Relaxed structures: I-43d Bi4Ge3O12(100) on C2/c BiVO4(010)

1 cell of Bi4Ge3O12(100) on 4 of BiVO4(010), with [001] along [001]; the film is strained by −2.2% and −2.4% in the plane and +1.6% along its normal. The learned potential PET-MAD placed the film on the substrate, for up to three pairs of terminations. DFT then relaxed up to 6 Å on each side of the interface, with the rest of the substrate held and the rest of the film rigid, and the same atoms of each slab alone.

The interface (60 Bi, 21 Ge, 212 O and 32 V atoms), relaxed in r2SCAN+rVV10:
325
Lattice="10.2208 0 0 0.0033 10.2354 0 0 0 57.6" pbc="T T F"
O 2.406 1.825 7.092
O 7.517 1.825 7.092
O 0.123 3.327 7.121
O 5.234 3.327 7.121
O 2.408 6.943 7.092
O 7.518 6.943 7.092
O 0.125 8.445 7.121
O 5.235 8.445 7.121
V 1.275 2.559 8.047
V 6.385 2.559 8.047
V 1.276 7.677 8.047
V 6.387 7.677 8.047
Bi 3.843 5.098 8.078
Bi 8.953 5.098 8.078
Bi 3.845 10.215 8.078
Bi 8.955 10.215 8.078
O 0.452 1.229 8.933
O 5.562 1.229 8.933
O 2.111 3.873 8.944
O 7.221 3.873 8.944
O 0.453 6.346 8.933
O 5.564 6.346 8.933
O 2.112 8.99 8.944
O 7.223 8.99 8.944
O 3.075 1.259 9.889
O 8.185 1.259 9.889
O 4.592 3.86 9.89
O 9.703 3.86 9.89
O 3.077 6.377 9.889
O 8.187 6.377 9.889
O 4.594 8.977 9.89
O 9.704 8.977 9.89
Bi 1.28 0.001 10.793
Bi 6.391 0.001 10.793
V 3.83 2.558 10.789
V 8.941 2.558 10.789
Bi 1.282 5.119 10.793
Bi 6.392 5.119 10.793
V 3.832 7.675 10.789
V 8.942 7.675 10.789
O 5.068 1.871 11.729
O 10.179 1.871 11.729
O 2.597 3.245 11.734
O 7.707 3.245 11.734
O 5.07 6.989 11.729
O 10.18 6.989 11.729
O 2.599 8.363 11.734
O 7.709 8.363 11.734
O 2.556 0.724 12.821
O 7.666 0.724 12.821
O 0.001 4.394 12.821
O 5.112 4.394 12.821
O 2.557 5.841 12.821
O 7.668 5.841 12.821
O 0.003 9.512 12.821
O 5.113 9.512 12.821
V 3.833 0 13.737
V 8.943 0 13.737
Bi 1.278 2.559 13.742
Bi 6.389 2.559 13.742
V 3.834 5.118 13.737
V 8.945 5.118 13.737
Bi 1.28 7.677 13.742
Bi 6.391 7.677 13.742
O 4.546 1.271 14.659
O 9.656 1.271 14.659
O 3.121 3.847 14.659
O 8.232 3.847 14.659
O 4.548 6.388 14.659
O 9.658 6.388 14.659
O 3.123 8.965 14.659
O 8.233 8.965 14.659
O 1.991 1.271 15.727
O 7.101 1.271 15.727
O 0.566 3.847 15.727
O 5.676 3.847 15.727
O 1.992 6.388 15.727
O 7.103 6.388 15.727
O 0.568 8.965 15.727
O 5.678 8.965 15.727
V 1.278 0 16.648
V 6.388 0 16.648
Bi 3.834 2.559 16.643
Bi 8.944 2.559 16.643
V 1.279 5.118 16.648
V 6.39 5.118 16.648
Bi 3.835 7.677 16.643
Bi 8.946 7.677 16.643
O 0.001 0.724 17.565
O 5.111 0.724 17.565
O 2.556 4.394 17.565
O 7.667 4.394 17.565
O 0.002 5.841 17.565
O 5.113 5.841 17.565
O 2.558 9.512 17.565
O 7.668 9.512 17.565
O 2.555 1.835 18.603
O 7.666 1.835 18.603
O 0.001 3.282 18.603
O 5.112 3.282 18.603
O 2.557 6.953 18.603
O 7.668 6.953 18.603
O 0.003 8.4 18.603
O 5.113 8.4 18.603
Bi 3.833 0 19.524
Bi 8.943 0 19.524
V 1.278 2.559 19.519
V 6.389 2.559 19.519
Bi 3.834 5.118 19.524
Bi 8.945 5.118 19.524
V 1.28 7.676 19.519
V 6.391 7.676 19.519
O 0.565 1.288 20.441
O 5.676 1.288 20.441
O 1.992 3.83 20.441
O 7.102 3.83 20.441
O 0.567 6.406 20.441
O 5.677 6.406 20.441
O 1.993 8.947 20.441
O 7.104 8.947 20.441
O 3.12 1.288 21.509
O 8.231 1.288 21.509
O 4.547 3.829 21.509
O 9.657 3.829 21.509
O 3.122 6.406 21.509
O 8.232 6.406 21.509
O 4.548 8.947 21.509
O 9.659 8.947 21.509
Bi 1.278 0 22.426
Bi 6.388 0 22.426
V 3.834 2.559 22.431
V 8.944 2.559 22.431
Bi 1.279 5.118 22.426
Bi 6.39 5.118 22.426
V 3.835 7.677 22.431
V 8.946 7.677 22.431
O 0 1.835 23.347
O 5.111 1.835 23.347
O 2.557 3.282 23.347
O 7.667 3.282 23.347
O 0.002 6.953 23.347
O 5.112 6.953 23.347
O 2.558 8.4 23.347
O 7.669 8.4 23.347
O 2.599 0.724 24.389
O 7.708 0.695 24.393
O 5.09 4.368 24.382
O 10.171 4.403 24.414
O 2.604 5.825 24.416
O 5.119 9.549 24.446
O 10.22 9.553 24.43
O 7.683 5.811 24.453
Bi 1.279 2.545 25.297
Bi 6.363 2.57 25.308
V 3.855 5.101 25.336
V 8.945 10.222 25.331
V 3.832 0.028 25.354
V 8.93 5.102 25.361
Bi 1.391 7.686 25.412
Bi 6.306 7.717 25.387
O 3.071 3.799 26.246
O 4.614 6.318 26.23
O 8.217 8.949 26.233
O 3.115 9.005 26.223
O 4.568 1.333 26.288
O 9.667 1.302 26.267
O 8.158 3.84 26.289
O 9.675 6.398 26.279
O 0.413 3.786 27.149
O 5.576 3.776 27.207
O 2.05 6.374 27.233
O 2.092 1.292 27.284
O 7.187 1.314 27.268
O 7.155 6.442 27.323
O 0.562 8.908 27.283
O 5.646 9.03 27.316
V 1.183 5.118 28.049
Bi 9.025 2.467 28.054
Bi 3.75 2.628 28.061
V 6.378 5.057 28.112
Bi 8.968 7.583 28.055
V 6.275 0.13 28.161
V 1.337 10.198 28.2
Bi 3.795 7.591 28.78
O 5.097 0.883 29.039
O 2.25 4.328 29.02
O 10.18 5.892 28.989
O 0.134 0.734 29.073
O 7.535 4.304 29.102
O 5.24 5.657 29.165
O 2.476 9.459 29.206
O 7.483 9.687 29.308
O 5.173 8.385 30.335
O 2.837 6.847 30.546
O 7.954 7.238 30.541
Ge 6.91 8.612 30.602
Bi 7.169 4.895 31.421
O 3.315 4.053 31.497
Bi 0.014 6.722 31.518
O 7.113 2.769 31.85
O 9.182 4.82 31.845
Ge 3.237 5.764 31.858
O 10.072 8.952 31.901
O 6.618 9.415 32.135
O 2.155 0.492 32.403
O 4.73 1.162 32.394
Bi 4.388 9.238 32.412
O 4.667 6.2 32.788
O 1.813 6.178 32.874
Bi 2.975 2.551 32.971
Ge 0.783 9.846 33.032
Ge 6.091 2.098 33.053
O 7.138 5.19 33.706
O 9.547 6.984 33.68
O 9.762 0.566 33.909
O 5.041 3.176 34.025
Bi 9.21 2.682 34.118
Bi 7.789 9.425 34.15
O 7.124 1.323 34.234
O 1.529 8.945 34.396
O 5.435 9.21 34.471
O 1.098 2.772 34.586
Ge 8.395 6.03 34.578
Bi 5.046 5.373 34.786
O 2.949 4.656 34.932
Bi 1.48 6.867 34.944
O 3.615 7.274 35.199
O 9.226 4.778 35.486
O 7.586 7.27 35.522
Ge 2.009 3.537 35.876
Ge 4.556 8.581 35.867
O 9.184 2.202 36.247
O 7.615 9.896 36.329
O 2.877 2.199 36.605
O 3.729 9.939 36.605
Bi 1.571 0.109 36.736
Bi 5.034 1.793 36.736
Ge 8.413 0.95 37.187
O 5.059 3.945 37.19
O 1.182 4.309 37.186
O 5.423 7.829 37.184
O 1.548 8.195 37.193
Bi 9.253 4.337 37.643
Bi 7.572 7.802 37.643
O 7.166 5.646 37.769
O 9.66 6.495 37.772
O 9.654 0.143 38.121
O 7.173 1.762 38.118
Ge 5.842 4.783 38.514
Ge 0.763 7.358 38.517
O 1.994 0.297 38.892
O 4.607 1.612 38.892
O 4.587 5.697 39.305
O 2.022 6.446 39.305
Bi 2.479 4.335 39.414
Bi 4.124 7.808 39.414
Ge 3.301 0.954 39.85
O 0.352 4.18 39.822
O 6.251 7.965 39.821
O 6.521 3.903 39.868
O 0.086 8.238 39.873
Bi 10.146 0.128 40.285
Bi 6.678 1.778 40.28
O 8.79 2.237 40.386
O 8.037 9.904 40.391
O 2.642 2.26 40.805
O 3.965 9.882 40.803
Ge 9.698 3.497 41.178
Ge 7.129 8.642 41.179
O 2.489 4.829 41.575
O 4.113 7.309 41.573
O 8.838 4.821 41.924
O 7.989 7.317 41.924
Bi 6.683 5.227 42.056
Bi 10.146 6.911 42.056
O 0.311 2.712 42.503
O 6.657 3.077 42.512
Ge 3.304 6.068 42.506
O 10.171 9.063 42.509
O 6.294 9.426 42.505
Bi 2.46 2.684 42.962
Bi 4.145 9.455 42.962
O 2.054 0.528 43.088
O 4.548 1.377 43.091
O 4.546 5.261 43.44
O 2.064 6.88 43.438
Ge 5.904 2.223 43.822
Ge 0.75 9.877 43.824
O 7.114 5.31 44.21
O 9.697 6.796 44.225
O 7.186 1.318 44.571
Bi 7.587 9.382 44.709
O 9.752 0.46 44.763
Bi 9.349 2.602 44.906
Ge 8.406 6.045 45.144
O 5.428 9.31 45.051
O 5.251 3.069 45.235
O 1.517 9.045 45.193
O 1.318 2.546 45.354
O 3.684 7.329 45.484
O 2.921 4.764 45.609
Bi 5.046 5.299 45.556
Bi 1.598 6.763 45.642
O 9.229 4.761 46.014
O 7.564 7.336 45.985
Ge 4.562 8.545 46.39
Ge 2.166 3.51 46.61
O 7.332 9.924 46.78
Bi 1.528 0.093 47.032
O 9.164 2.113 47.019
O 3.795 9.995 47.041
Bi 5.269 1.516 47.09
O 3.289 2.436 47.422
O 5.228 7.537 47.605
O 1.187 4.445 47.665
Ge 8.312 0.751 47.794
O 7.184 5.327 47.888
O 9.606 6.8 47.897
O 1.607 8.385 47.852
Bi 9.249 4.572 48.178
Bi 7.275 7.362 48.168
O 9.683 9.871 48.196
O 7.004 1.486 48.669
Ge 0.16 8.114 48.86
O 10.165 8.036 50.489

The strained slab of I-43d Bi4Ge3O12(100) alone (28 Bi, 21 Ge and 84 O atoms), relaxed in r2SCAN+rVV10:
133
Lattice="10.2208 0 0 0.0033 10.2354 0 0 0 33.6" pbc="T T F"
O 7.48 7.467 6.509
O 2.841 4.575 7.728
O 4.627 7.239 7.686
Ge 6.353 7.874 7.73
Bi 9.357 6.999 7.906
O 8.905 4.893 8.072
Bi 6.855 4.805 8.184
O 5.97 9.49 8.306
Ge 3.549 5.976 8.458
O 6.674 2.743 8.561
O 1.588 0.995 8.838
O 9.662 9.16 8.833
O 7.355 7.211 9.073
O 2.318 6.984 9.198
Bi 2.651 2.841 9.291
Bi 4.072 9.381 9.268
O 4.377 1.29 9.367
O 4.748 5.276 9.534
Ge 0.599 10.075 9.724
Ge 5.844 2.138 9.937
O 9.739 6.648 10.127
O 7.243 4.84 10.41
Bi 7.744 9.423 10.672
Bi 9.131 2.709 10.79
O 1.7 9.198 10.833
O 9.702 0.568 10.906
O 7.103 1.368 10.869
O 5.383 9.346 11.047
O 1.168 2.875 11.078
O 4.966 3.084 11.144
Ge 8.426 5.985 11.079
Bi 1.603 6.998 11.228
O 2.92 4.813 11.609
Bi 5.091 5.25 11.623
O 3.753 7.348 11.6
O 7.722 7.311 12.012
O 9.243 4.771 12.089
Ge 2.042 3.567 12.463
Ge 4.579 8.607 12.456
O 9.166 2.266 12.884
O 7.654 9.875 12.88
O 2.877 2.199 13.187
O 3.729 9.939 13.187
Bi 1.571 0.109 13.319
Bi 5.034 1.793 13.319
Ge 8.414 0.95 13.769
O 5.059 3.945 13.772
O 1.183 4.308 13.768
O 5.423 7.829 13.766
O 1.548 8.194 13.775
Bi 9.254 4.337 14.225
Bi 7.572 7.801 14.225
O 7.167 5.645 14.351
O 9.661 6.494 14.354
O 9.655 0.142 14.703
O 7.173 1.762 14.701
Ge 5.843 4.782 15.097
Ge 0.763 7.358 15.099
O 1.995 0.297 15.474
O 4.607 1.611 15.474
O 4.587 5.696 15.887
O 2.023 6.446 15.887
Bi 2.48 4.335 15.996
Bi 4.125 7.808 15.997
Ge 3.302 0.954 16.432
O 0.353 4.18 16.404
O 6.251 7.965 16.403
O 6.521 3.903 16.451
O 0.086 8.237 16.455
Bi 10.147 0.128 16.867
Bi 6.679 1.777 16.862
O 8.791 2.236 16.968
O 8.038 9.904 16.974
O 2.643 2.26 17.388
O 3.965 9.882 17.385
Ge 9.699 3.497 17.761
Ge 7.129 8.642 17.762
O 2.49 4.828 18.158
O 4.114 7.309 18.155
O 8.838 4.821 18.506
O 7.989 7.317 18.506
Bi 6.683 5.227 18.638
Bi 10.146 6.91 18.638
O 0.311 2.711 19.085
O 6.657 3.077 19.095
Ge 3.305 6.068 19.088
O 10.171 9.063 19.092
O 6.295 9.426 19.087
Bi 2.46 2.684 19.544
Bi 4.145 9.455 19.544
O 2.055 0.528 19.67
O 4.549 1.377 19.673
O 4.546 5.26 20.023
O 2.065 6.88 20.02
Ge 5.904 2.223 20.405
Ge 0.751 9.876 20.406
O 7.115 5.309 20.792
O 9.697 6.796 20.807
O 7.187 1.317 21.154
O 9.753 0.46 21.345
Bi 7.587 9.382 21.291
Bi 9.35 2.602 21.488
O 5.428 9.309 21.633
Ge 8.406 6.045 21.726
O 5.252 3.069 21.817
O 1.517 9.045 21.775
O 1.319 2.546 21.937
Bi 5.046 5.299 22.138
O 3.684 7.329 22.066
O 2.922 4.764 22.192
Bi 1.598 6.763 22.224
O 9.23 4.76 22.596
O 7.564 7.336 22.567
Ge 4.562 8.544 22.972
Ge 2.167 3.51 23.192
O 7.332 9.923 23.362
Bi 1.528 0.093 23.614
O 9.164 2.112 23.601
O 3.796 9.994 23.623
Bi 5.269 1.516 23.672
O 3.289 2.435 24.004
O 1.187 4.445 24.247
O 5.228 7.537 24.187
Ge 8.313 0.751 24.377
O 1.607 8.384 24.434
O 7.185 5.326 24.47
O 9.607 6.8 24.479
Bi 9.249 4.572 24.76
Bi 7.276 7.362 24.75
O 9.683 9.871 24.778
O 7.005 1.486 25.251
Ge 0.161 8.114 25.442
O 10.165 8.036 27.071

The interface (60 Bi, 21 Ge, 212 O and 32 V atoms), relaxed in r2SCAN+rVV10:
325
Lattice="10.2208 0 0 0.0033 10.2354 0 0 0 57.6" pbc="T T F"
O 2.017 1.145 7.089
O 7.127 1.145 7.089
O 0.517 3.979 7.094
O 5.628 3.979 7.094
O 2.018 6.263 7.089
O 7.129 6.263 7.089
O 0.519 9.097 7.094
O 5.629 9.097 7.094
V 1.276 0.001 8.031
V 6.386 0.001 8.031
V 1.277 5.119 8.031
V 6.388 5.119 8.031
Bi 3.841 2.563 8.065
Bi 8.951 2.563 8.065
Bi 3.843 7.68 8.065
Bi 8.953 7.68 8.065
O 5.075 0.831 8.937
O 10.186 0.831 8.937
O 2.606 4.291 8.917
O 7.717 4.291 8.917
O 5.077 5.949 8.937
O 10.188 5.949 8.937
O 2.608 9.409 8.917
O 7.718 9.409 8.917
O 2.585 1.801 9.876
O 7.695 1.801 9.876
O 5.09 3.321 9.869
O 10.201 3.321 9.869
O 2.587 6.919 9.876
O 7.697 6.919 9.876
O 5.092 8.439 9.869
O 10.202 8.439 9.869
Bi 3.835 -0.001 10.774
Bi 8.945 -0.001 10.774
V 1.279 2.558 10.772
V 6.389 2.558 10.772
Bi 3.837 5.117 10.774
Bi 8.947 5.117 10.774
V 1.281 7.675 10.772
V 6.391 7.675 10.772
O 0.594 1.327 11.718
O 5.704 1.327 11.718
O 1.96 3.794 11.712
O 7.07 3.794 11.712
O 0.595 6.445 11.718
O 5.705 6.445 11.718
O 1.961 8.912 11.712
O 7.072 8.912 11.712
O 3.12 1.288 12.82
O 8.231 1.288 12.82
O 4.547 3.829 12.82
O 9.657 3.829 12.82
O 3.122 6.406 12.82
O 8.232 6.406 12.82
O 4.548 8.947 12.82
O 9.659 8.947 12.82
Bi 1.278 0 13.737
Bi 6.388 0 13.737
V 3.834 2.559 13.742
V 8.944 2.559 13.742
Bi 1.279 5.118 13.737
Bi 6.39 5.118 13.737
V 3.835 7.677 13.742
V 8.946 7.677 13.742
O 0 1.835 14.658
O 5.111 1.835 14.658
O 2.557 3.282 14.658
O 7.667 3.282 14.658
O 0.002 6.953 14.658
O 5.112 6.953 14.658
O 2.558 8.4 14.658
O 7.669 8.4 14.658
O 2.556 0.724 15.696
O 7.666 0.724 15.696
O 0.001 4.394 15.696
O 5.112 4.394 15.696
O 2.557 5.841 15.696
O 7.668 5.841 15.696
O 0.003 9.512 15.696
O 5.113 9.512 15.696
V 3.833 0 16.612
V 8.943 0 16.612
Bi 1.278 2.559 16.617
Bi 6.389 2.559 16.617
V 3.834 5.118 16.612
V 8.945 5.118 16.612
Bi 1.28 7.677 16.617
Bi 6.391 7.677 16.617
O 4.546 1.271 17.534
O 9.656 1.271 17.534
O 3.121 3.847 17.534
O 8.232 3.847 17.534
O 4.548 6.388 17.534
O 9.658 6.388 17.534
O 3.123 8.965 17.534
O 8.233 8.965 17.534
O 1.991 1.271 18.602
O 7.101 1.271 18.602
O 0.566 3.847 18.602
O 5.676 3.847 18.602
O 1.992 6.388 18.602
O 7.103 6.388 18.602
O 0.568 8.965 18.602
O 5.678 8.965 18.602
V 1.278 0 19.524
V 6.388 0 19.524
Bi 3.834 2.559 19.519
Bi 8.944 2.559 19.519
V 1.279 5.118 19.524
V 6.39 5.118 19.524
Bi 3.835 7.677 19.519
Bi 8.946 7.677 19.519
O 0.001 0.724 20.44
O 5.111 0.724 20.44
O 2.556 4.394 20.44
O 7.667 4.394 20.44
O 0.002 5.841 20.44
O 5.113 5.841 20.44
O 2.558 9.512 20.44
O 7.668 9.512 20.44
O 2.555 1.835 21.478
O 7.666 1.835 21.478
O 0.001 3.282 21.478
O 5.112 3.282 21.478
O 2.557 6.953 21.478
O 7.668 6.953 21.478
O 0.003 8.4 21.478
O 5.113 8.4 21.478
Bi 3.833 0 22.399
Bi 8.943 0 22.399
V 1.278 2.559 22.394
V 6.389 2.559 22.394
Bi 3.834 5.118 22.399
Bi 8.945 5.118 22.399
V 1.28 7.676 22.394
V 6.391 7.676 22.394
O 0.565 1.288 23.316
O 5.676 1.288 23.316
O 1.992 3.83 23.316
O 7.102 3.83 23.316
O 0.567 6.406 23.316
O 5.677 6.406 23.316
O 1.993 8.947 23.316
O 7.104 8.947 23.316
O 9.673 3.787 24.347
O 3.111 1.301 24.376
O 8.236 1.294 24.417
O 4.51 3.8 24.414
O 8.247 6.405 24.441
O 3.158 6.477 24.363
O 9.634 8.91 24.443
O 4.509 8.958 24.438
Bi 1.286 0.021 25.295
V 3.831 2.53 25.332
V 8.973 2.567 25.318
Bi 1.283 5.134 25.279
V 3.842 7.692 25.332
Bi 6.433 0.104 25.406
Bi 6.392 5.023 25.376
V 8.932 7.659 25.368
O 0.061 1.806 26.231
O 5.112 1.833 26.197
O 2.517 3.326 26.238
O 7.753 3.329 26.21
O 5.182 6.987 26.209
O 0.004 6.925 26.288
O 7.667 8.417 26.305
O 2.553 8.463 26.266
O 2.569 5.974 27.042
O 7.782 0.729 27.238
O 2.628 0.867 27.166
O 0.11 4.33 27.159
O 7.626 5.896 27.224
O 5.086 4.416 27.303
O 0.102 9.408 27.311
O 5.195 9.496 27.374
Bi 1.351 2.615 27.963
V 8.99 5.118 28.028
Bi 6.291 7.642 28.041
Bi 1.419 7.707 28.05
V 3.764 5.21 28.103
V 8.917 10.08 28.135
V 3.841 0.089 28.194
Bi 6.264 2.754 28.77
O 4.331 6.53 28.943
O 8.332 3.95 29.024
O 2.795 4.113 28.999
O 8.133 8.958 29.043
O 9.706 6.216 29.078
O 2.99 9.184 29.055
O 4.49 1.257 29.222
O 9.736 0.962 29.272
O 5.501 4.088 30.194
O 7.346 1.856 30.525
Ge 9.105 1.712 30.735
O 10.17 3.027 31.055
Bi 9.38 5.335 31.445
Bi 2.162 3.456 31.557
O 1.181 5.403 31.837
O 4.371 6.05 31.802
Ge 5.335 4.575 31.854
O 2.046 1.21 31.973
O 9.358 7.401 32.102
O 8.864 0.707 32.167
O 4.158 9.427 32.31
O 6.987 9.003 32.484
Bi 6.69 0.865 32.556
O 4.345 3.375 32.72
O 6.857 4.775 32.704
Ge 2.99 0.269 33.049
Bi 5.021 7.608 33.051
Ge 8.308 8.112 33.251
O 1.686 3.284 33.721
O 9.369 4.847 33.67
O 1.774 9.621 34.008
Bi 1.19 7.518 34.143
Bi 10.087 0.774 34.188
O 9.437 8.9 34.339
O 3.876 1.082 34.385
O 7.398 7.123 34.411
O 7.761 0.893 34.543
Ge 0.449 4.15 34.603
O 3.378 7.43 34.61
Bi 7.319 4.942 34.823
Bi 3.86 3.201 34.86
O 5.993 2.832 35.049
O 5.153 5.472 34.97
O 1.191 5.45 35.51
O 9.915 2.894 35.558
Ge 6.858 1.579 35.901
Ge 4.279 6.64 35.922
O 1.246 7.983 36.285
O 9.918 0.316 36.367
O 5.992 0.244 36.638
O 5.145 7.984 36.638
Bi 7.302 8.39 36.77
Bi 3.84 10.074 36.77
O 3.812 1.989 37.227
O 7.687 2.354 37.217
O 3.449 5.875 37.219
O 7.326 6.238 37.224
Ge 0.462 9.233 37.221
Bi 9.836 2.381 37.676
Bi 1.299 5.846 37.676
O 1.705 3.689 37.805
O 9.432 4.537 37.802
O 9.441 8.421 38.152
O 1.703 10.04 38.155
Ge 8.109 5.4 38.548
Ge 3.028 2.825 38.55
O 6.875 8.572 38.925
O 4.264 9.886 38.925
O 4.287 3.737 39.339
O 6.852 4.487 39.339
Bi 6.389 2.375 39.448
Bi 4.746 5.848 39.447
O 2.35 1.945 39.906
O 8.515 2.218 39.854
O 2.619 6.003 39.855
O 8.788 6.28 39.902
Ge 5.57 9.229 39.883
Bi 8.947 8.405 40.314
Bi 2.195 10.055 40.318
O 0.08 0.279 40.425
O 0.838 7.947 40.419
O 6.228 0.301 40.837
O 4.91 7.923 40.839
Ge 9.393 1.541 41.213
Ge 1.745 6.686 41.212
O 6.378 2.874 41.606
O 4.755 5.354 41.609
O 0.033 2.866 41.958
O 0.883 5.362 41.958
Bi 2.19 3.272 42.089
Bi 8.949 4.956 42.089
O 8.558 0.757 42.539
O 2.213 1.12 42.543
Ge 5.57 4.115 42.54
O 8.924 7.106 42.546
O 2.579 7.471 42.536
Bi 6.408 0.728 42.995
Bi 4.728 7.499 42.995
O 6.817 8.806 43.124
O 4.323 9.655 43.121
O 4.329 3.303 43.471
O 6.812 4.923 43.474
Ge 3.014 0.306 43.857
Ge 8.172 7.96 43.856
O 9.381 4.873 44.244
O 1.741 3.387 44.259
O 9.455 8.866 44.605
Bi 9.85 0.801 44.742
O 1.801 9.723 44.796
Bi 1.396 7.581 44.94
O 7.691 0.873 45.084
O 3.78 1.138 45.226
Ge 0.451 4.138 45.177
O 7.519 7.114 45.269
O 3.586 7.637 45.388
O 5.949 2.854 45.517
Bi 7.312 4.884 45.589
O 5.188 5.419 45.643
Bi 3.863 3.42 45.675
O 9.829 2.847 46.018
O 1.275 5.423 46.047
Ge 6.826 1.639 46.423
Ge 4.433 6.673 46.643
O 9.595 0.26 46.813
O 6.058 0.189 47.074
O 1.211 8.07 47.052
Bi 7.537 8.667 47.124
Bi 3.797 10.09 47.066
O 5.557 7.747 47.455
O 7.492 2.646 47.638
O 3.454 5.738 47.698
Ge 0.36 9.432 47.828
O 3.871 1.799 47.885
O 1.651 3.383 47.93
O 9.45 4.857 47.921
O 1.725 0.312 48.23
Bi 9.54 2.821 48.201
Bi 1.295 5.611 48.211
O 9.273 8.697 48.702
Ge 2.425 2.069 48.893
O 2.209 2.147 50.523
